Relaxed structures from a DFT study of a vacancy of O next to a vacancy of Ti in TiO2 (I41/amd)

They can include metastable forms and reference structures, such as a clean host or a free molecule. Learned potentials proposed many of the starting structures, and made any amorphous part.

A periodic cell (O107Ti53, charge -2), relaxed in HSE06:
160
Lattice="-3.7593 7.5187 9.5863 -7.5187 3.7593 -9.5863 -13.1577 -1.8797 4.7931" pbc="T T T"
Ti -9.412 3.792 -7.162
O -11.283 3.772 -6.773
O -7.508 3.77 -6.762
O -13.177 3.73 -5.217
O -9.39 3.738 -5.205
Ti -15.03 3.776 -4.793
Ti -11.287 3.803 -4.763
Ti -7.523 3.772 -4.778
O -11.279 1.849 -4.353
O -18.787 1.878 -4.354
O -15.047 1.884 -4.363
O -7.508 1.879 -4.368
O -3.747 1.877 -4.369
O -11.287 5.545 -4.356
O -7.526 5.64 -4.382
O -11.284 3.717 -2.773
O -18.76 3.754 -2.82
O -15.029 3.761 -2.819
O -7.527 3.759 -2.813
O -11.28 7.566 -2.703
Ti -11.276 5.727 -2.56
Ti -18.804 1.877 -2.375
Ti -15.06 1.878 -2.409
Ti -11.255 1.9 -2.416
Ti -7.508 1.881 -2.393
Ti -3.754 1.861 -2.387
Ti -15.038 5.656 -2.4
Ti -7.538 5.666 -2.402
O -16.907 1.88 -1.963
O -13.165 1.887 -1.95
O -9.396 1.862 -1.974
O -5.634 1.88 -1.981
O -16.888 5.64 -1.983
O -9.413 5.64 -2
O -13.143 5.654 -1.989
O -18.788 1.882 -0.404
O -15.032 1.884 -0.401
O -11.284 1.871 -0.4
O -7.523 1.854 -0.421
O -3.749 1.889 -0.424
O -18.761 5.648 -0.43
O -15.02 5.648 -0.429
O -11.278 5.655 -0.385
O -7.536 5.659 -0.444
O -11.276 9.402 -0.326
Ti -16.91 1.887 0.024
Ti -9.408 1.88 0.005
Ti -5.652 1.921 0.018
Ti -13.155 2.004 -0.045
Ti -20.744 5.648 -0.046
Ti -16.924 5.644 -0.016
Ti -9.451 5.629 -0.026
Ti -5.673 5.589 -0.014
Ti -13.129 5.698 -0.048
Ti -13.213 9.44 0.033
O -9.405 -0.011 0.414
O -5.64 0.002 0.427
O -1.889 0.007 0.445
O -16.907 3.759 0.426
O -13.155 3.787 0.427
O -9.39 3.753 0.401
O -5.695 3.752 0.352
O -16.911 7.521 0.428
O -13.172 7.54 0.431
O -9.383 7.521 0.431
O -13.16 0.054 0.501
O -16.89 1.873 1.988
O -9.459 1.864 1.97
O -5.66 1.877 1.978
O -1.858 1.884 1.987
O -20.683 5.648 1.982
O -16.922 5.642 1.983
O -9.423 5.638 1.97
O -5.701 5.633 1.957
O -13.16 5.68 1.984
O -16.935 9.4 1.984
O -13.172 9.413 2.014
O -9.38 9.401 2.01
O -13.167 1.948 2.052
Ti -9.402 -0.014 2.387
Ti -5.635 0.017 2.396
Ti -16.921 3.772 2.41
Ti -9.372 3.759 2.4
Ti -20.668 7.507 2.4
Ti -16.916 7.516 2.392
Ti -9.403 7.497 2.393
Ti -13.166 7.563 2.418
Ti -13.16 0.231 2.458
Ti -5.539 3.761 2.503
O -3.76 3.781 2.455
Ti -13.152 3.894 2.46
O -15.002 -0.078 2.801
O -11.315 -0.08 2.796
O -7.536 0.008 2.809
O -7.577 3.726 2.78
O -18.802 3.754 2.799
O -15.046 3.788 2.815
O -11.298 3.779 2.816
O -18.795 7.521 2.824
O -15.042 7.53 2.82
O -11.279 7.536 2.823
O -7.53 7.513 2.811
O -22.524 7.521 2.888
O -5.702 3.842 4.319
O -13.15 0.009 4.385
O -9.413 0.003 4.36
O -16.93 3.743 4.375
O -13.162 3.814 4.379
O -9.421 3.773 4.366
O -20.65 7.524 4.406
O -16.916 7.52 4.379
O -13.156 7.518 4.382
O -9.395 7.518 4.378
Ti -7.438 3.77 4.749
Ti -15.044 0.041 4.83
Ti -11.264 -0.004 4.816
Ti -15.048 3.717 4.799
Ti -11.236 3.752 4.787
Ti -22.501 7.521 4.834
Ti -18.776 7.509 4.81
Ti -15.042 7.519 4.814
Ti -11.271 7.523 4.799
Ti -7.515 7.517 4.79
O -14.99 1.873 5.135
O -11.284 1.877 5.193
O -7.512 1.879 5.203
O -18.797 5.636 5.198
O -15.049 5.632 5.198
O -11.272 5.649 5.217
O -7.531 5.657 5.225
O -14.991 3.751 6.754
O -11.248 3.764 6.766
O -7.505 3.77 6.775
O -18.787 7.518 6.775
O -15.045 7.495 6.779
O -11.271 7.522 6.773
O -7.521 7.52 6.774
Ti -18.814 5.594 7.149
Ti -15.018 5.616 7.147
Ti -11.296 1.887 7.204
Ti -11.268 5.635 7.18
Ti -7.524 5.621 7.193
Ti -15.132 1.896 7.309
Ti -3.756 5.465 7.383
O -16.922 5.599 7.548
O -13.099 1.859 7.576
O -13.143 5.631 7.598
O -9.397 5.645 7.619
O -5.668 5.655 7.683
O -14.97 1.963 9.119
O -18.794 5.639 9.126
O -15.042 5.635 9.125
O -11.284 5.644 9.167
O -7.545 5.648 9.201
Ti -16.919 5.869 9.483
Ti -13.166 5.63 9.576
Ti -9.421 5.658 9.607
O -13.135 3.773 10.015
O -16.916 5.059 11.052
O -13.162 5.635 11.562

A periodic cell (O107Ti53, charge -2), relaxed in DD-r2SCAN (16.6% exact exchange):
160
Lattice="-3.7584 7.5168 9.5413 -7.5168 3.7584 -9.5413 -13.1544 -1.8792 4.7706" pbc="T T T"
Ti -9.41 3.778 -7.131
O -11.279 3.77 -6.746
O -7.508 3.753 -6.737
O -13.169 3.734 -5.183
O -9.389 3.746 -5.172
Ti -15.025 3.77 -4.773
Ti -7.521 3.765 -4.758
Ti -11.281 3.825 -4.73
O -15.043 1.875 -4.356
O -7.508 1.872 -4.356
O -3.722 1.864 -4.366
O -7.52 5.634 -4.369
O -18.773 1.87 -4.343
O -11.273 1.858 -4.346
O -11.287 5.581 -4.35
O -18.766 3.746 -2.808
O -11.276 3.743 -2.763
O -15.025 3.758 -2.804
O -7.531 3.754 -2.793
O -11.278 7.649 -2.691
Ti -11.277 5.81 -2.564
Ti -18.798 1.874 -2.369
Ti -15.048 1.874 -2.401
Ti -11.261 1.927 -2.416
Ti -7.513 1.875 -2.384
Ti -3.76 1.856 -2.38
Ti -15.029 5.651 -2.391
Ti -7.538 5.66 -2.392
O -16.906 1.876 -1.968
O -13.161 1.892 -1.971
O -9.395 1.862 -1.98
O -5.638 1.874 -1.979
O -16.887 5.636 -1.984
O -13.137 5.676 -1.995
O -9.415 5.666 -2.005
O -7.526 1.836 -0.414
O -18.783 1.871 -0.398
O -15.029 1.89 -0.407
O -11.281 1.884 -0.406
O -3.751 1.885 -0.417
O -18.758 5.632 -0.425
O -15.015 5.632 -0.426
O -7.535 5.649 -0.438
O -11.277 5.663 -0.39
O -11.276 9.397 -0.317
Ti -16.904 1.877 0.013
Ti -9.411 1.872 -0.005
Ti -5.653 1.91 0.016
Ti -13.15 1.994 -0.043
Ti -20.739 5.64 -0.046
Ti -16.919 5.631 -0.021
Ti -9.452 5.622 -0.034
Ti -5.67 5.576 -0.017
Ti -13.122 5.685 -0.043
Ti -13.231 9.428 0.043
O -5.7 3.743 0.345
O -13.156 0.049 0.38
O -9.433 -0.023 0.395
O -5.635 -0.009 0.416
O -1.902 -0.005 0.434
O -16.903 3.749 0.412
O -9.392 3.749 0.385
O -13.148 3.777 0.412
O -16.913 7.508 0.42
O -13.171 7.524 0.425
O -9.379 7.514 0.42
O -16.901 1.862 1.976
O -13.163 1.859 1.994
O -9.438 1.856 1.957
O -5.661 1.868 1.974
O -1.847 1.873 1.975
O -20.679 5.643 1.981
O -16.909 5.628 1.979
O -13.153 5.645 1.981
O -9.42 5.63 1.965
O -5.691 5.622 1.953
O -16.927 9.388 1.982
O -13.172 9.396 2.008
O -9.375 9.39 2.003
Ti -9.392 -0.019 2.37
Ti -5.626 0.009 2.387
Ti -13.158 0.069 2.395
Ti -9.368 3.75 2.383
Ti -16.916 3.758 2.394
Ti -13.15 3.817 2.423
O -3.757 3.761 2.428
Ti -20.651 7.499 2.388
Ti -16.903 7.502 2.38
Ti -13.164 7.524 2.402
Ti -9.399 7.488 2.382
Ti -5.536 3.75 2.494
O -15.014 -0.084 2.77
O -11.297 -0.084 2.765
O -7.528 -0.001 2.788
O -18.797 3.749 2.779
O -15.039 3.75 2.785
O -11.296 3.74 2.784
O -7.569 3.719 2.76
O -18.783 7.507 2.81
O -15.035 7.513 2.801
O -11.275 7.522 2.8
O -7.517 7.512 2.8
O -22.517 7.555 2.86
O -13.148 -0.049 4.327
O -9.409 0 4.342
O -9.422 3.762 4.344
O -5.697 3.846 4.308
O -16.921 3.727 4.358
O -13.158 3.792 4.351
O -20.64 7.502 4.392
O -16.905 7.511 4.37
O -13.151 7.507 4.369
O -9.392 7.51 4.362
Ti -7.44 3.763 4.725
Ti -15.038 0.034 4.794
Ti -11.263 -0.009 4.775
Ti -15.038 3.706 4.772
Ti -11.241 3.741 4.755
Ti -22.475 7.511 4.812
Ti -18.758 7.499 4.793
Ti -15.031 7.52 4.804
Ti -11.269 7.513 4.776
Ti -7.513 7.502 4.769
O -14.967 1.858 5.104
O -11.295 1.863 5.155
O -7.511 1.876 5.168
O -18.785 5.623 5.174
O -15.041 5.621 5.169
O -11.275 5.637 5.18
O -7.551 5.644 5.195
O -14.995 3.74 6.723
O -11.257 3.754 6.734
O -7.505 3.766 6.749
O -11.274 7.509 6.744
O -7.541 7.511 6.746
O -18.782 7.508 6.754
O -15.039 7.491 6.754
Ti -18.801 5.58 7.118
Ti -15.027 5.609 7.109
Ti -11.275 5.624 7.143
Ti -11.295 1.875 7.167
Ti -7.532 5.615 7.158
Ti -15.127 1.882 7.273
Ti -3.758 5.565 7.379
O -13.101 1.853 7.535
O -16.917 5.614 7.512
O -13.155 5.63 7.564
O -9.405 5.635 7.578
O -5.671 5.686 7.632
O -14.972 1.96 9.084
O -18.77 5.548 9.117
O -15.061 5.544 9.113
O -11.289 5.635 9.13
O -7.55 5.622 9.163
Ti -13.173 5.615 9.533
Ti -16.915 5.856 9.465
Ti -9.432 5.646 9.564
O -13.115 3.76 9.964
O -16.913 5.376 11.232
O -13.139 5.627 11.511

A periodic cell (O107Ti53, charge -2), relaxed in r2SCAN:
160
Lattice="-3.7774 7.5549 9.5809 -7.5549 3.7774 -9.5809 -13.221 -1.8887 4.7904" pbc="T T T"
Ti -9.457 3.798 -7.16
O -11.336 3.79 -6.778
O -7.547 3.773 -6.769
O -13.234 3.752 -5.201
O -9.438 3.765 -5.19
Ti -15.101 3.789 -4.793
Ti -7.559 3.784 -4.777
Ti -11.338 3.845 -4.75
O -18.865 1.879 -4.364
O -15.119 1.884 -4.377
O -11.329 1.868 -4.368
O -7.546 1.882 -4.379
O -3.739 1.873 -4.389
O -11.344 5.615 -4.374
O -7.558 5.663 -4.391
O -18.861 3.765 -2.817
O -15.101 3.778 -2.813
O -11.333 3.765 -2.773
O -7.57 3.774 -2.802
O -11.334 7.691 -2.704
Ti -11.334 5.848 -2.578
Ti -18.892 1.883 -2.378
Ti -15.124 1.882 -2.411
Ti -11.318 1.94 -2.428
Ti -7.551 1.884 -2.394
Ti -3.778 1.865 -2.39
Ti -15.105 5.678 -2.401
Ti -7.575 5.688 -2.401
O -16.992 1.885 -1.98
O -13.227 1.904 -1.983
O -9.443 1.873 -1.992
O -5.667 1.883 -1.992
O -16.973 5.664 -1.996
O -13.202 5.706 -2.007
O -9.465 5.696 -2.017
O -7.564 1.843 -0.413
O -18.878 1.88 -0.396
O -15.105 1.9 -0.406
O -11.338 1.894 -0.405
O -3.77 1.895 -0.416
O -18.853 5.66 -0.424
O -15.091 5.66 -0.425
O -11.334 5.692 -0.387
O -7.574 5.679 -0.438
O -11.333 9.447 -0.312
Ti -16.989 1.887 0.013
Ti -9.46 1.881 -0.006
Ti -5.682 1.921 0.016
Ti -13.216 2.007 -0.044
Ti -5.699 5.605 -0.017
Ti -20.843 5.668 -0.045
Ti -17.005 5.659 -0.021
Ti -13.189 5.716 -0.044
Ti -9.501 5.65 -0.036
Ti -13.302 9.477 0.044
O -5.73 3.762 0.34
O -13.223 0.05 0.376
O -9.483 -0.024 0.393
O -5.663 -0.009 0.415
O -1.914 -0.004 0.433
O -16.988 3.768 0.41
O -13.215 3.798 0.411
O -9.437 3.768 0.383
O -16.998 7.545 0.419
O -13.237 7.562 0.424
O -9.427 7.551 0.419
O -16.986 1.871 1.987
O -13.23 1.869 2.004
O -9.487 1.865 1.967
O -5.692 1.878 1.984
O -1.855 1.884 1.986
O -5.723 5.648 1.964
O -20.783 5.671 1.992
O -16.995 5.656 1.991
O -13.219 5.674 1.994
O -9.467 5.658 1.978
O -17.014 9.435 1.994
O -13.239 9.444 2.02
O -9.423 9.437 2.014
Ti -9.44 -0.019 2.379
Ti -5.654 0.009 2.396
Ti -13.225 0.068 2.404
Ti -17.001 3.776 2.404
Ti -13.216 3.837 2.433
Ti -9.416 3.768 2.392
O -3.776 3.779 2.435
Ti -20.755 7.537 2.398
Ti -16.988 7.539 2.39
Ti -9.447 7.525 2.392
Ti -13.23 7.562 2.413
Ti -5.565 3.769 2.507
O -15.091 -0.087 2.777
O -11.354 -0.086 2.773
O -7.565 -0.001 2.797
O -7.606 3.736 2.769
O -18.893 3.768 2.786
O -15.115 3.768 2.792
O -11.353 3.757 2.792
O -18.877 7.545 2.82
O -15.111 7.551 2.81
O -11.332 7.561 2.808
O -7.555 7.552 2.809
O -22.631 7.593 2.869
O -13.215 -0.054 4.346
O -5.721 3.865 4.33
O -9.456 0.001 4.363
O -17.007 3.746 4.379
O -13.224 3.813 4.372
O -9.469 3.78 4.366
O -20.743 7.538 4.415
O -16.989 7.549 4.393
O -13.218 7.544 4.391
O -9.439 7.547 4.384
Ti -7.479 3.782 4.744
Ti -15.114 0.035 4.814
Ti -11.32 -0.009 4.795
Ti -15.114 3.725 4.792
Ti -11.299 3.76 4.774
Ti -22.586 7.549 4.833
Ti -18.851 7.536 4.814
Ti -7.549 7.541 4.789
Ti -15.106 7.558 4.826
Ti -11.325 7.552 4.795
O -15.041 1.867 5.118
O -11.354 1.872 5.173
O -7.547 1.886 5.186
O -15.118 5.649 5.188
O -18.878 5.65 5.193
O -11.331 5.664 5.199
O -7.591 5.67 5.213
O -15.069 3.757 6.753
O -11.315 3.772 6.766
O -7.544 3.784 6.78
O -18.876 7.545 6.787
O -15.116 7.529 6.787
O -11.332 7.547 6.775
O -7.58 7.548 6.776
Ti -18.895 5.608 7.149
Ti -15.104 5.639 7.139
Ti -11.352 1.884 7.198
Ti -7.571 5.642 7.187
Ti -11.332 5.652 7.172
Ti -15.201 1.893 7.306
Ti -3.776 5.601 7.417
O -17.003 5.639 7.542
O -13.169 1.862 7.565
O -13.222 5.66 7.593
O -9.454 5.664 7.606
O -5.7 5.716 7.66
O -15.053 1.97 9.127
O -18.864 5.57 9.159
O -15.137 5.566 9.156
O -7.589 5.649 9.204
O -11.346 5.662 9.172
Ti -17.002 5.885 9.507
Ti -13.242 5.644 9.572
Ti -9.483 5.675 9.604
O -13.179 3.777 10.003
O -16.998 5.407 11.286
O -13.205 5.655 11.563

A periodic cell (O107Ti53, charge -2), relaxed in HSEsol:
160
Lattice="-3.7394 7.4788 9.4999 -7.4788 3.7394 -9.4999 -13.088 -1.8697 4.75" pbc="T T T"
Ti -9.362 3.758 -7.099
O -7.471 3.734 -6.706
O -11.221 3.752 -6.714
O -13.102 3.716 -5.161
O -9.342 3.728 -5.149
Ti -14.95 3.751 -4.753
Ti -7.483 3.746 -4.737
Ti -11.224 3.809 -4.707
O -18.679 1.86 -4.323
O -14.967 1.865 -4.337
O -11.216 1.851 -4.326
O -7.47 1.863 -4.336
O -3.702 1.855 -4.346
O -11.23 5.556 -4.326
O -7.48 5.605 -4.348
O -18.67 3.727 -2.798
O -14.95 3.739 -2.793
O -7.492 3.736 -2.781
O -11.219 3.727 -2.749
O -11.221 7.614 -2.67
Ti -11.221 5.776 -2.545
Ti -3.742 1.848 -2.37
Ti -18.702 1.866 -2.359
Ti -14.969 1.866 -2.39
Ti -11.207 1.915 -2.405
Ti -7.476 1.867 -2.374
Ti -14.951 5.623 -2.382
Ti -7.499 5.631 -2.382
O -16.821 1.866 -1.959
O -13.094 1.881 -1.964
O -9.347 1.854 -1.97
O -5.609 1.865 -1.969
O -16.801 5.607 -1.975
O -13.072 5.646 -1.984
O -9.367 5.637 -1.994
O -7.488 1.826 -0.413
O -18.688 1.861 -0.397
O -14.953 1.882 -0.408
O -11.225 1.874 -0.407
O -3.732 1.876 -0.416
O -18.664 5.605 -0.425
O -14.939 5.604 -0.424
O -11.22 5.633 -0.392
O -7.497 5.621 -0.436
O -11.219 9.346 -0.312
Ti -16.819 1.867 0.011
Ti -9.362 1.862 -0.006
Ti -5.623 1.898 0.016
Ti -13.083 1.982 -0.039
Ti -20.635 5.611 -0.048
Ti -16.833 5.603 -0.021
Ti -9.402 5.594 -0.033
Ti -5.64 5.55 -0.015
Ti -13.057 5.655 -0.039
Ti -13.164 9.379 0.045
O -5.672 3.724 0.347
O -13.09 0.05 0.371
O -9.387 -0.023 0.394
O -5.606 -0.009 0.415
O -1.893 -0.004 0.433
O -16.818 3.73 0.412
O -9.344 3.73 0.385
O -13.083 3.759 0.413
O -16.827 7.47 0.42
O -13.104 7.486 0.426
O -9.331 7.476 0.419
O -9.391 1.846 1.947
O -5.662 5.595 1.944
O -13.097 1.844 1.977
O -16.817 1.853 1.966
O -5.634 1.857 1.963
O -1.836 1.862 1.964
O -20.576 5.615 1.97
O -16.823 5.599 1.969
O -13.086 5.614 1.972
O -9.373 5.602 1.955
O -16.841 9.34 1.973
O -13.105 9.349 1.998
O -9.328 9.342 1.992
Ti -13.092 0.046 2.38
Ti -9.344 -0.018 2.359
Ti -5.597 0.008 2.378
Ti -16.832 3.738 2.383
Ti -9.322 3.73 2.372
O -3.738 3.741 2.416
Ti -13.085 3.785 2.41
Ti -20.548 7.461 2.378
Ti -16.818 7.464 2.371
Ti -13.096 7.481 2.392
Ti -9.352 7.451 2.372
Ti -5.511 3.731 2.478
O -7.531 3.698 2.746
O -14.94 -0.083 2.76
O -11.24 -0.083 2.754
O -7.489 -0.002 2.778
O -18.703 3.731 2.768
O -14.963 3.727 2.774
O -11.239 3.716 2.772
O -22.405 7.525 2.848
O -18.688 7.47 2.798
O -14.958 7.474 2.791
O -11.218 7.484 2.789
O -7.479 7.476 2.79
O -13.082 -0.054 4.303
O -9.362 0 4.322
O -16.836 3.71 4.338
O -9.374 3.746 4.323
O -13.091 3.771 4.331
O -5.668 3.827 4.287
O -16.819 7.473 4.349
O -13.085 7.47 4.349
O -9.344 7.472 4.342
O -20.536 7.462 4.37
Ti -11.186 3.724 4.734
Ti -7.402 3.744 4.702
Ti -7.475 7.463 4.749
Ti -14.962 0.032 4.773
Ti -11.207 -0.008 4.753
Ti -14.962 3.69 4.751
Ti -22.363 7.473 4.792
Ti -18.664 7.462 4.771
Ti -14.954 7.484 4.782
Ti -11.212 7.476 4.755
O -14.89 1.849 5.086
O -11.238 1.853 5.134
O -7.475 1.867 5.147
O -14.964 5.594 5.147
O -18.69 5.594 5.152
O -11.22 5.608 5.159
O -7.513 5.616 5.173
O -14.919 3.723 6.693
O -11.199 3.735 6.703
O -7.466 3.747 6.718
O -18.689 7.47 6.723
O -14.961 7.455 6.724
O -11.216 7.472 6.714
O -7.504 7.473 6.715
Ti -11.235 1.866 7.135
Ti -18.707 5.555 7.087
Ti -14.951 5.581 7.078
Ti -11.218 5.596 7.113
Ti -7.494 5.587 7.127
Ti -15.047 1.871 7.236
Ti -3.74 5.542 7.351
O -13.035 1.844 7.501
O -16.832 5.59 7.48
O -13.089 5.604 7.533
O -9.358 5.608 7.546
O -5.642 5.665 7.6
O -14.896 1.949 9.042
O -18.674 5.516 9.077
O -14.986 5.512 9.074
O -11.232 5.605 9.089
O -7.511 5.591 9.121
Ti -16.83 5.827 9.421
Ti -13.106 5.586 9.492
Ti -9.384 5.616 9.522
O -13.05 3.741 9.922
O -16.828 5.374 11.196
O -13.072 5.599 11.46
